Relaxed structures from a DFT study of InMe3 adsorbed on θ-TaN(0001), with a full layer of NH in the places of the next N

They can include metastable forms and reference structures, such as a clean host or a free molecule. Learned potentials proposed many of the starting structures, and made any amorphous part.

A slab (C3H21InN48Ta48), relaxed in r2SCAN+rVV10 with the first 36 atoms held:
121
Lattice="10.1499 0 0 -5.0749 8.79 0 0 0 32" pbc="T T F"
Ta 0 0 5
Ta 5.075 0 5
Ta 2.537 1.465 5
Ta 7.612 1.465 5
Ta 0 2.93 5
Ta 5.075 2.93 5
Ta -2.537 4.395 5
Ta 2.537 4.395 5
Ta 0 5.86 5
Ta 5.075 5.86 5
Ta -2.537 7.325 5
Ta 2.537 7.325 5
N 3.383 0 6.44
N 8.458 0 6.44
N 0.846 1.465 6.44
N 5.921 1.465 6.44
N -1.692 2.93 6.44
N 3.383 2.93 6.44
N 0.846 4.395 6.44
N 5.921 4.395 6.44
N -1.692 5.86 6.44
N 3.383 5.86 6.44
N -4.229 7.325 6.44
N 0.846 7.325 6.44
Ta 0 0 7.88
Ta 5.075 0 7.88
Ta 2.537 1.465 7.88
Ta 7.612 1.465 7.88
Ta 0 2.93 7.88
Ta 5.075 2.93 7.88
Ta -2.537 4.395 7.88
Ta 2.537 4.395 7.88
Ta 0 5.86 7.88
Ta 5.075 5.86 7.88
Ta -2.537 7.325 7.88
Ta 2.537 7.325 7.88
N 8.457 0 9.312
N 0.845 1.465 9.312
N 5.92 1.464 9.313
N -1.693 2.931 9.315
N 3.384 2.929 9.312
N 0.846 4.395 9.313
N 5.922 4.395 9.314
N -1.693 5.858 9.314
N 3.384 5.86 9.312
N -4.229 7.325 9.312
N 0.845 7.324 9.312
N -1.693 8.789 9.312
Ta 10.148 0 10.768
Ta 2.537 1.464 10.768
Ta 7.61 1.465 10.77
Ta -0.002 2.93 10.77
Ta 5.076 2.929 10.77
Ta 2.538 4.394 10.768
Ta 7.612 4.394 10.78
Ta -0.002 5.857 10.77
Ta 5.076 5.859 10.77
Ta -2.539 7.322 10.77
Ta 2.537 7.324 10.768
Ta -0.002 8.787 10.768
N 8.455 0.001 12.172
N 0.845 1.467 12.172
N 5.918 1.46 12.172
N 3.385 2.928 12.172
N 8.456 2.932 12.184
N 0.85 4.394 12.172
N 5.923 4.394 12.184
N -1.694 5.856 12.183
N 3.386 5.86 12.172
N 0.845 7.321 12.172
N 5.918 7.328 12.172
N -1.695 8.787 12.172
Ta 10.143 0.008 13.633
Ta 2.536 1.463 13.636
Ta 7.603 1.466 13.635
Ta 0 2.937 13.635
Ta 5.08 2.922 13.635
Ta 2.548 4.393 13.633
Ta 0 5.849 13.635
Ta 5.081 5.864 13.635
Ta -2.547 7.32 13.635
Ta 2.536 7.323 13.636
Ta -0.007 8.778 13.633
Ta 7.611 4.393 13.682
N 3.381 0.001 14.869
N 8.457 0.001 14.869
N 0.847 1.468 14.869
N 5.912 1.451 14.857
N -1.679 2.908 14.89
N 3.385 2.93 14.869
N 0.863 4.396 14.857
N 5.896 4.395 14.89
N -1.678 5.883 14.891
N 3.385 5.862 14.869
N -4.237 7.341 14.857
N 0.847 7.324 14.869
H 3.393 0.024 15.881
H 5.908 1.444 15.867
H 0.861 1.458 15.882
H -1.574 2.736 15.882
H 3.369 2.934 15.881
H 0.881 4.402 15.867
H 5.694 4.401 15.882
H 3.371 5.869 15.881
H -1.572 6.067 15.881
H 0.861 7.345 15.881
H -4.24 7.36 15.867
H 3.393 8.781 15.881
H 7.063 1.686 17.586
H 5.524 2.584 17.576
H 0.089 3.497 17.58
H 0.099 5.279 17.59
H 5.543 6.242 17.591
H -3.059 7.125 17.577
In -2.532 4.403 17.684
C 6.529 2.543 18.001
C -0.377 4.388 18.004
C -3.597 6.276 18.003
H 6.434 2.39 19.079
H -0.199 4.381 19.083
H -3.677 6.435 19.082

A slab (C3H21InN48Ta48), relaxed in r2SCAN+rVV10 with the first 36 atoms held:
121
Lattice="10.1499 0 0 -5.0749 8.79 0 0 0 32" pbc="T T F"
Ta 0 0 5
Ta 5.075 0 5
Ta 2.537 1.465 5
Ta 7.612 1.465 5
Ta 0 2.93 5
Ta 5.075 2.93 5
Ta -2.537 4.395 5
Ta 2.537 4.395 5
Ta 0 5.86 5
Ta 5.075 5.86 5
Ta -2.537 7.325 5
Ta 2.537 7.325 5
N 3.383 0 6.44
N 8.458 0 6.44
N 0.846 1.465 6.44
N 5.921 1.465 6.44
N -1.692 2.93 6.44
N 3.383 2.93 6.44
N 0.846 4.395 6.44
N 5.921 4.395 6.44
N -1.692 5.86 6.44
N 3.383 5.86 6.44
N -4.229 7.325 6.44
N 0.846 7.325 6.44
Ta 0 0 7.88
Ta 5.075 0 7.88
Ta 2.537 1.465 7.88
Ta 7.612 1.465 7.88
Ta 0 2.93 7.88
Ta 5.075 2.93 7.88
Ta -2.537 4.395 7.88
Ta 2.537 4.395 7.88
Ta 0 5.86 7.88
Ta 5.075 5.86 7.88
Ta -2.537 7.325 7.88
Ta 2.537 7.325 7.88
N 3.383 -0.001 9.313
N 8.457 0 9.313
N 0.846 1.464 9.313
N 5.921 1.464 9.314
N 3.383 2.929 9.312
N 8.457 2.929 9.313
N 0.845 4.394 9.313
N 5.92 4.395 9.313
N -1.692 5.859 9.313
N 3.383 5.86 9.312
N -4.229 7.325 9.313
N 0.845 7.324 9.313
Ta 10.149 0 10.77
Ta 2.538 1.464 10.769
Ta 7.612 1.464 10.775
Ta -0.002 2.928 10.77
Ta 5.075 2.929 10.77
Ta 2.537 4.394 10.769
Ta 7.611 4.393 10.77
Ta -0.002 5.857 10.769
Ta 5.074 5.86 10.769
Ta -2.538 7.324 10.77
Ta 2.536 7.325 10.77
Ta 0 8.788 10.77
N 8.457 0.001 12.179
N 0.849 1.464 12.173
N 5.922 1.464 12.179
N 3.384 2.93 12.173
N 8.456 2.928 12.179
N 0.845 4.393 12.174
N 5.918 4.397 12.173
N -1.694 5.858 12.174
N 3.382 5.86 12.174
N -4.23 7.326 12.174
N 0.843 7.321 12.173
N -1.691 8.788 12.174
Ta 0.001 0.004 13.635
Ta 2.545 1.463 13.637
Ta 0.001 2.923 13.633
Ta 5.078 2.932 13.633
Ta 2.536 4.393 13.637
Ta 7.605 4.392 13.635
Ta -0.005 5.851 13.638
Ta 5.07 5.865 13.638
Ta -2.539 7.323 13.639
Ta 2.531 7.324 13.633
Ta 0.003 8.783 13.635
Ta 7.612 1.464 13.662
N 3.386 0.002 14.871
N 0.855 1.468 14.868
N 5.905 1.468 14.874
N -1.68 2.944 14.874
N 3.385 2.931 14.871
N 0.847 4.395 14.871
N 5.916 4.402 14.869
N -1.692 5.859 14.871
N 3.383 5.862 14.871
N -4.23 7.327 14.872
N 0.844 7.318 14.869
N 3.389 8.775 14.874
H 3.381 0.009 15.884
H 0.869 1.487 15.88
H 5.753 1.461 15.872
H 3.379 2.939 15.883
H -1.608 3.1 15.87
H 0.857 4.408 15.883
H 5.906 4.411 15.881
H -1.683 5.872 15.884
H 3.39 5.858 15.883
H -4.224 7.325 15.884
H 0.852 7.31 15.881
H 3.484 8.647 15.872
H 5.286 0.026 17.531
H -0.078 0.171 17.517
H 7.542 4.247 17.534
In 7.638 1.482 17.828
H -0.922 3.775 17.835
H 4.86 1.72 17.858
H 3.746 7.747 17.853
C 5.55 0.912 18.111
C -1.962 3.577 18.104
C 4.102 8.748 18.103
H 5.417 0.674 19.169
H -2.086 3.811 19.165
H 4.382 8.752 19.16

A slab (C3H21InN48Ta48), relaxed in r2SCAN+rVV10 with the first 36 atoms held:
121
Lattice="10.1499 0 0 -5.0749 8.79 0 0 0 32" pbc="T T F"
Ta 0 0 5
Ta 5.075 0 5
Ta 2.537 1.465 5
Ta 7.612 1.465 5
Ta 0 2.93 5
Ta 5.075 2.93 5
Ta -2.537 4.395 5
Ta 2.537 4.395 5
Ta 0 5.86 5
Ta 5.075 5.86 5
Ta -2.537 7.325 5
Ta 2.537 7.325 5
N 3.383 0 6.44
N 8.458 0 6.44
N 0.846 1.465 6.44
N 5.921 1.465 6.44
N -1.692 2.93 6.44
N 3.383 2.93 6.44
N 0.846 4.395 6.44
N 5.921 4.395 6.44
N -1.692 5.86 6.44
N 3.383 5.86 6.44
N -4.229 7.325 6.44
N 0.846 7.325 6.44
Ta 0 0 7.88
Ta 5.075 0 7.88
Ta 2.537 1.465 7.88
Ta 7.612 1.465 7.88
Ta 0 2.93 7.88
Ta 5.075 2.93 7.88
Ta -2.537 4.395 7.88
Ta 2.537 4.395 7.88
Ta 0 5.86 7.88
Ta 5.075 5.86 7.88
Ta -2.537 7.325 7.88
Ta 2.537 7.325 7.88
N 3.383 -0.001 9.313
N 8.458 0 9.312
N 0.845 1.465 9.312
N 5.92 1.464 9.313
N -1.692 2.929 9.312
N 3.383 2.93 9.313
N 0.845 4.395 9.313
N 5.92 4.394 9.313
N -1.692 5.86 9.313
N 3.383 5.859 9.313
N -4.229 7.324 9.313
N 0.845 7.325 9.313
Ta 2.537 1.464 10.769
Ta 7.611 1.463 10.77
Ta -0.001 2.929 10.769
Ta 5.073 2.928 10.771
Ta 2.536 4.395 10.77
Ta 7.611 4.393 10.769
Ta -0.001 5.86 10.771
Ta 5.075 5.858 10.77
Ta -2.538 7.323 10.771
Ta 2.537 7.324 10.769
Ta -5.075 8.789 10.769
Ta -0.002 8.788 10.771
N 3.382 0 12.176
N 8.46 -0.001 12.173
N 0.844 1.466 12.173
N 5.919 1.462 12.177
N 3.382 2.931 12.175
N 8.457 2.928 12.173
N 0.844 4.396 12.176
N 5.919 4.392 12.175
N -1.693 5.858 12.176
N 3.385 5.859 12.174
N -4.228 7.324 12.176
N 0.846 7.325 12.175
Ta 0.003 -0.001 13.636
Ta 2.534 1.467 13.631
Ta 7.611 1.46 13.637
Ta -0.004 2.931 13.637
Ta 5.07 2.925 13.641
Ta 2.535 4.398 13.64
Ta 7.609 4.389 13.632
Ta -0.002 5.861 13.643
Ta 5.078 5.857 13.64
Ta -2.536 7.322 13.644
Ta 2.541 7.324 13.631
Ta -0.004 8.786 13.645
N 3.377 0.005 14.872
N 8.461 0 14.869
N 0.847 1.468 14.869
N 5.924 1.467 14.875
N 3.38 2.931 14.871
N 8.457 2.93 14.869
N 0.846 4.394 14.874
N 5.922 4.393 14.872
N -1.692 5.852 14.869
N 3.385 5.864 14.871
N -4.231 7.328 14.874
N 0.853 7.328 14.869
H 8.471 0.003 15.881
H 3.313 0.145 15.871
H 0.847 1.481 15.881
H 5.952 1.481 15.886
H -1.693 2.934 15.882
H 3.374 2.939 15.883
H 0.847 4.379 15.886
H 5.929 4.396 15.884
H -1.752 5.763 15.874
H 3.392 5.876 15.883
H 0.995 7.316 15.87
H 5.901 7.349 15.885
H 4.41 1.388 17.522
H -3.264 6.168 17.53
H 1.488 5.904 17.575
H 2.716 0.957 17.831
H 1.965 7.596 17.824
H -2.044 4.929 17.89
In -0.815 7.428 17.88
C 3.75 0.748 18.109
C -2.386 5.937 18.134
C 1.265 6.817 18.129
H 3.876 1.009 19.164
H -2.687 5.947 19.185
H 1.425 6.615 19.191

A slab (C3H21InN48Ta48), relaxed in rev-vdW-DF2 with the first 36 atoms held:
121
Lattice="10.1844 0 0 -5.0922 8.8199 0 0 0 32.1088" pbc="T T F"
Ta 0 0 5.017
Ta 5.092 0 5.017
Ta 2.546 1.47 5.017
Ta 7.638 1.47 5.017
Ta 0 2.94 5.017
Ta 5.092 2.94 5.017
Ta -2.546 4.41 5.017
Ta 2.546 4.41 5.017
Ta 0 5.88 5.017
Ta 5.092 5.88 5.017
Ta -2.546 7.35 5.017
Ta 2.546 7.35 5.017
N 3.394 0 6.462
N 8.487 0 6.462
N 0.849 1.47 6.462
N 5.941 1.47 6.462
N -1.698 2.94 6.462
N 3.395 2.94 6.462
N 0.849 4.41 6.462
N 5.941 4.41 6.462
N -1.698 5.88 6.462
N 3.394 5.88 6.462
N -4.243 7.35 6.462
N 0.849 7.35 6.462
Ta 0 0 7.907
Ta 5.092 0 7.907
Ta 2.546 1.47 7.907
Ta 7.638 1.47 7.907
Ta 0 2.94 7.907
Ta 5.092 2.94 7.907
Ta -2.546 4.41 7.907
Ta 2.546 4.41 7.907
Ta 0 5.88 7.907
Ta 5.092 5.88 7.907
Ta -2.546 7.35 7.907
Ta 2.546 7.35 7.907
N 3.394 -0.001 9.344
N 8.486 0 9.344
N 0.848 1.47 9.344
N 5.941 1.47 9.344
N -1.698 2.941 9.346
N 3.395 2.94 9.344
N 0.849 4.41 9.345
N 5.942 4.41 9.346
N -1.698 5.879 9.346
N 3.395 5.88 9.344
N -4.244 7.35 9.344
N 0.848 7.349 9.344
Ta 10.183 0 10.805
Ta 2.546 1.469 10.805
Ta 7.637 1.47 10.806
Ta -0.001 2.94 10.806
Ta 5.093 2.939 10.806
Ta -2.546 4.409 10.813
Ta 2.547 4.409 10.805
Ta -0.001 5.878 10.806
Ta 5.093 5.879 10.806
Ta -2.547 7.348 10.806
Ta 2.546 7.349 10.805
Ta -0.001 8.818 10.805
N 8.486 0 12.214
N 0.849 1.471 12.214
N 5.939 1.467 12.214
N -1.698 2.942 12.221
N 3.396 2.939 12.214
N 0.852 4.41 12.214
N 5.943 4.41 12.222
N -1.699 5.878 12.221
N 3.396 5.881 12.214
N 0.849 7.348 12.214
N -4.245 7.352 12.214
N -1.699 8.819 12.214
Ta 10.181 0.004 13.678
Ta 2.545 1.469 13.681
Ta 7.633 1.469 13.68
Ta 0.001 2.943 13.68
Ta 5.094 2.936 13.68
Ta -2.546 4.409 13.71
Ta 2.552 4.409 13.678
Ta 0.001 5.875 13.68
Ta 5.095 5.882 13.68
Ta -2.551 7.348 13.68
Ta 2.546 7.348 13.681
Ta -0.004 8.813 13.678
N 3.394 0.001 14.921
N 8.487 0.002 14.921
N 0.849 1.472 14.921
N 5.936 1.462 14.913
N -1.689 2.927 14.933
N 3.396 2.94 14.921
N 0.86 4.411 14.912
N 5.927 4.411 14.933
N -1.689 5.894 14.933
N 3.397 5.882 14.921
N 0.85 7.35 14.921
N -4.248 7.36 14.913
H 3.403 0.018 15.943
H 0.86 1.465 15.943
H 5.933 1.455 15.932
H -1.618 2.813 15.946
H 3.386 2.945 15.943
H 0.876 4.416 15.932
H 5.804 4.418 15.947
H 3.387 5.886 15.943
H -1.625 6.012 15.946
H -4.251 7.377 15.932
H 0.859 7.365 15.943
H 3.404 8.815 15.943
H 5.55 2.605 17.745
H 0.089 3.44 17.727
H -2.996 7.103 17.709
H 7.088 1.676 17.764
H 0.125 5.235 17.795
H 5.616 6.235 17.766
In -2.512 4.382 18.02
C 6.541 2.517 18.212
C -0.331 4.329 18.218
C -3.56 6.296 18.198
H 6.401 2.306 19.283
H -0.081 4.283 19.289
H -3.655 6.54 19.268

A slab (C3H21InN48Ta48), relaxed in vdW-DF2 with the first 36 atoms held:
121
Lattice="10.427 0 0 -5.2135 9.03 0 0 0 32.8736" pbc="T T F"
Ta 0 0 5.137
Ta 5.214 0 5.137
Ta 2.606 1.505 5.137
Ta 7.82 1.505 5.137
Ta 0 3.01 5.137
Ta 5.214 3.01 5.137
Ta -2.606 4.515 5.137
Ta 2.606 4.515 5.137
Ta 0 6.02 5.137
Ta 5.213 6.02 5.137
Ta -2.606 7.525 5.137
Ta 2.606 7.525 5.137
N 3.475 0 6.616
N 8.689 0 6.616
N 0.869 1.505 6.616
N 6.083 1.505 6.616
N -1.738 3.01 6.616
N 3.475 3.01 6.616
N 0.869 4.515 6.616
N 6.083 4.515 6.616
N -1.738 6.02 6.616
N 3.475 6.02 6.616
N -4.345 7.525 6.616
N 0.869 7.525 6.616
Ta 0 0 8.095
Ta 5.214 0 8.095
Ta 2.606 1.505 8.095
Ta 7.82 1.505 8.095
Ta 0 3.01 8.095
Ta 5.214 3.01 8.095
Ta -2.606 4.515 8.095
Ta 2.606 4.515 8.095
Ta 0 6.02 8.095
Ta 5.213 6.02 8.095
Ta -2.606 7.525 8.095
Ta 2.606 7.525 8.095
N 3.475 -0.001 9.566
N 8.688 0 9.566
N 0.868 1.505 9.566
N 6.082 1.504 9.566
N -1.739 3.01 9.567
N 3.476 3.009 9.566
N 0.869 4.514 9.566
N 6.083 4.514 9.567
N -1.739 6.019 9.567
N 3.476 6.02 9.566
N -4.345 7.525 9.566
N 0.869 7.524 9.566
Ta 10.426 0 11.064
Ta 2.606 1.504 11.064
Ta 7.819 1.505 11.065
Ta -0.001 3.01 11.065
Ta 5.214 3.009 11.065
Ta 2.607 4.514 11.064
Ta 7.82 4.514 11.07
Ta -0.001 6.018 11.065
Ta 5.214 6.019 11.065
Ta -2.608 7.523 11.065
Ta 2.606 7.524 11.064
Ta -0.001 9.028 11.064
N 8.688 0 12.505
N 0.868 1.506 12.505
N 6.081 1.502 12.505
N -1.739 3.01 12.511
N 3.476 3.009 12.505
N 0.871 4.514 12.505
N 6.083 4.514 12.511
N -1.739 6.018 12.51
N 3.476 6.02 12.505
N -4.346 7.527 12.505
N 0.868 7.523 12.505
N -1.739 9.029 12.505
Ta 10.423 0.003 14.007
Ta 2.606 1.504 14.01
Ta 7.815 1.505 14.009
Ta 0 3.013 14.009
Ta 5.216 3.006 14.009
Ta 2.611 4.513 14.007
Ta 7.819 4.514 14.031
Ta 0 6.014 14.009
Ta 5.216 6.021 14.009
Ta -2.612 7.522 14.009
Ta 2.606 7.523 14.01
Ta -0.004 9.024 14.008
N 3.475 0 15.26
N 8.689 0.001 15.259
N 0.869 1.507 15.26
N 6.078 1.498 15.252
N -1.731 2.999 15.269
N 3.477 3.01 15.259
N 0.878 4.516 15.252
N 6.07 4.515 15.269
N -1.731 6.031 15.269
N 3.477 6.021 15.26
N -4.349 7.534 15.253
N 0.869 7.524 15.26
H 3.48 0.011 16.277
H 0.875 1.503 16.277
H 6.072 1.488 16.268
H -1.681 2.918 16.28
H 3.47 3.013 16.277
H 0.895 4.518 16.268
H 5.975 4.518 16.28
H 3.47 6.024 16.277
H -1.681 6.119 16.28
H -4.354 7.55 16.268
H 0.875 7.534 16.277
H 3.481 9.027 16.277
H 7.251 1.782 18.206
H 5.713 2.691 18.194
H 0.031 3.594 18.193
H 0.049 5.38 18.208
H 5.747 6.374 18.206
H -3.124 7.252 18.193
In -2.603 4.512 18.556
C 6.684 2.586 18.679
C -0.365 4.487 18.679
C -3.7 6.463 18.678
H 6.529 2.338 19.731
H -0.072 4.476 19.732
H -3.838 6.722 19.73
